Relaxed crystal structures

ScMn3P3 (P21/m), relaxed in r2SCAN+rVV10:
{"group": "P2_1/m", "cell": {"a": 7.616, "b": 4.052, "c": 7.688, "beta": 119.53}, "sites": [["Sc", "2e", 0.1573, 0.25, 0.3291], ["Mn", "2e", 0.3412, 0.25, 0.0608], ["Mn", "2e", 0.4375, 0.25, 0.7687], ["Mn", "2e", 0.7329, 0.25, 0.1655], ["P", "2e", 0.1094, 0.25, 0.7032], ["P", "2e", 0.6038, 0.25, 0.3955], ["P", "2e", 0.7976, 0.25, 0.9063]]}

ScMn3P3 (Cm), relaxed in r2SCAN+rVV10:
{"group": "Cm", "cell": {"a": 12.287, "b": 3.517, "c": 9.99, "beta": 90.83}, "sites": [["Sc", "2a", 0, 0, 0], ["Sc", "2a", 0.4689, 0, 0.6898], ["Mn", "2a", 0.0721, 0, 0.2924], ["Mn", "2a", 0.1903, 0, 0.5622], ["Mn", "2a", 0.2724, 0, 0.1297], ["Mn", "2a", 0.3933, 0, 0.4003], ["Mn", "2a", 0.7325, 0, 0.346], ["Mn", "2a", 0.7496, 0, 0.8011], ["P", "2a", 0.1125, 0, 0.7764], ["P", "2a", 0.3573, 0, 0.9103], ["P", "2a", 0.5745, 0, 0.4634], ["P", "2a", 0.6272, 0, 0.1316], ["P", "2a", 0.8342, 0, 0.5677], ["P", "2a", 0.8905, 0, 0.2295]]}

ScMn3P3 (Cmc21), relaxed in r2SCAN+rVV10:
{"group": "Cmc2_1", "cell": {"a": 3.842, "b": 6.603, "c": 18.743}, "sites": [["Sc", "4a", 0, 0.1424, 0], ["Mn", "4a", 0, 0.1895, 0.3656], ["Mn", "4a", 0, 0.4748, 0.1414], ["Mn", "4a", 0, 0.4763, 0.7849], ["P", "4a", 0, 0.187, 0.2375], ["P", "4a", 0, 0.1907, 0.5773], ["P", "4a", 0, 0.4761, 0.9127]]}

ScMn3P3 (R3m), relaxed in r2SCAN+rVV10:
{"group": "R3m", "cell": {"a": 3.877, "c": 27.06}, "sites": [["Sc", "3a", 0, 0, 0.3914], ["Mn", "3a", 0, 0, 0.1572], ["Mn", "3a", 0, 0, 0.9061], ["Mn", "3a", 0, 0, 0.6339], ["P", "3a", 0, 0, -0.0028], ["P", "3a", 0, 0, 0.7757], ["P", "3a", 0, 0, 0.5463]]}

ScMn3P3 (P-31m), relaxed in r2SCAN+rVV10:
{"group": "P-31m", "cell": {"a": 6.832, "c": 6.26}, "sites": [["Sc", "2c", "1/3", "2/3", 0], ["Mn", "6k", 0.3215, 0, 0.639], ["P", "6k", 0.3471, 0, 0.2461]]}

ScMn3P3 (P21/m), relaxed in r2SCAN+rVV10:
{"group": "P2_1/m", "cell": {"a": 6.633, "b": 3.715, "c": 9.457, "beta": 106.18}, "sites": [["Sc", "2e", 0.1497, 0.25, 0.1543], ["Mn", "2e", 0.6323, 0.75, 0.1476], ["Mn", "2e", 0.4021, 0.75, 0.4044], ["Mn", "2e", 0.1691, 0.25, 0.5092], ["P", "2e", 0.7444, 0.25, 0.0058], ["P", "2e", 0.576, 0.25, 0.3401], ["P", "2e", 0.041, 0.75, 0.3276]]}

Mn3P2 (C2/m), relaxed in r2SCAN+rVV10:
{"group": "C2/m", "cell": {"a": 12.478, "b": 3.321, "c": 8.809, "beta": 133.01}, "sites": [["Mn", "2a", 0, 0, 0], ["Mn", "2d", 0, 0.5, 0.5], ["Mn", "4i", 0.2849, 0, 0.6621], ["Mn", "4i", 0.3783, 0, 0.0846], ["P", "4i", 0.0567, 0, 0.3253], ["P", "4i", 0.2496, 0, 0.1796]]}

ScMn3P3 (Cm), relaxed in r2SCAN+rVV10:
{"group": "Cm", "cell": {"a": 12.383, "b": 3.562, "c": 47.675, "beta": 91.19}, "sites": [["Sc", "2a", 0.1426, 0, 0.6267], ["Sc", "2a", 0.8716, 0, 0.6609], ["Sc", "2a", 0.5991, 0, 0.6946], ["Sc", "2a", 0.3269, 0, 0.7285], ["Sc", "2a", 0.0548, 0, 0.7625], ["Sc", "2a", 0.7827, 0, 0.7965], ["Sc", "2a", 0.5097, 0, 0.8303], ["Sc", "2a", 0.238, 0, 0.8639], ["Sc", "2a", 0.9667, 0, 0.8987], ["Sc", "2a", 0.6949, 0, 0.9307], ["Mn", "2a", -0.0281, 0, 0.0014], ["Mn", "2a", 0.3201, 0, 0.0135], ["Mn", "2a", 0.623, 0, 0.9895], ["Mn", "2a", 0.5249, 0, 0.0435], ["Mn", "2a", 0.419, 0, 0.959], ["Mn", "2a", 0.2433, 0, 0.0675], ["Mn", "2a", 0.5148, 0, 0.1335], ["Mn", "2a", 0.8624, 0, 0.1452], ["Mn", "2a", 0.1671, 0, 0.1218], ["Mn", "2a", 0.0666, 0, 0.1754], ["Mn", "2a", 0.9629, 0, 0.0915], ["Mn", "2a", 0.786, 0, 0.1994], ["Mn", "2a", 0.0567, 0, 0.2654], ["Mn", "2a", 0.4044, 0, 0.2771], ["Mn", "2a", 0.709, 0, 0.2536], ["Mn", "2a", 0.6085, 0, 0.3073], ["Mn", "2a", 0.5048, 0, 0.2235], ["Mn", "2a", 0.3277, 0, 0.3313], ["Mn", "2a", 0.5987, 0, 0.3973], ["Mn", "2a", 0.9469, 0, 0.4091], ["Mn", "2a", 0.2509, 0, 0.3855], ["Mn", "2a", 0.1506, 0, 0.4391], ["Mn", "2a", 0.0467, 0, 0.3553], ["Mn", "2a", 0.8695, 0, 0.4629], ["Mn", "2a", 0.1394, 0, 0.5284], ["Mn", "2a", 0.4876, 0, 0.5403], ["Mn", "2a", 0.7925, 0, 0.5172], ["Mn", "2a", 0.6874, 0, 0.5679], ["Mn", "2a", 0.5899, 0, 0.4874], ["Mn", "2a", 0.4116, 0, 0.5971], ["P", "2a", 0.1391, 0, 0.0236], ["P", "2a", 0.8053, 0, 0.9795], ["P", "2a", 0.8782, 0, 0.0455], ["P", "2a", 0.0604, 0, 0.9557], ["P", "2a", 0.6818, 0, 0.1557], ["P", "2a", 0.3477, 0, 0.1113], ["P", "2a", 0.4209, 0, 0.1773], ["P", "2a", 0.6087, 0, 0.0897], ["P", "2a", 0.2237, 0, 0.2875], ["P", "2a", 0.8898, 0, 0.2432], ["P", "2a", 0.9628, 0, 0.3092], ["P", "2a", 0.1506, 0, 0.2216], ["P", "2a", 0.7658, 0, 0.4194], ["P", "2a", 0.4318, 0, 0.3752], ["P", "2a", 0.5054, 0, 0.4412], ["P", "2a", 0.6925, 0, 0.3534], ["P", "2a", 0.306, 0, 0.5512], ["P", "2a", 0.9743, 0, 0.5061], ["P", "2a", 0.0487, 0, 0.5731], ["P", "2a", 0.2333, 0, 0.4853], ["P", "2a", 0.7836, 0, 0.6105], ["P", "2a", 0.5077, 0, 0.643], ["P", "2a", 0.2349, 0, 0.6774], ["P", "2a", 0.9632, 0, 0.7115], ["P", "2a", 0.6908, 0, 0.7455], ["P", "2a", 0.4186, 0, 0.7795], ["P", "2a", 0.1463, 0, 0.8136], ["P", "2a", 0.8749, 0, 0.8478], ["P", "2a", 0.6013, 0, 0.8817], ["P", "2a", 0.33, 0, 0.9147]]}

ScMn3P3 (P21/m), relaxed in r2SCAN+rVV10:
{"group": "P2_1/m", "cell": {"a": 7.098, "b": 3.401, "c": 8.628, "beta": 101.97}, "sites": [["Sc", "2e", 0.1624, 0.25, 0.1409], ["Mn", "2e", 0.5333, 0.25, 0.3806], ["Mn", "2e", 0.6496, 0.25, 0.0962], ["Mn", "2e", 0.9068, 0.25, 0.38], ["P", "2e", 0.1059, 0.25, 0.8246], ["P", "2e", 0.248, 0.25, 0.4805], ["P", "2e", 0.5505, 0.25, 0.8149]]}
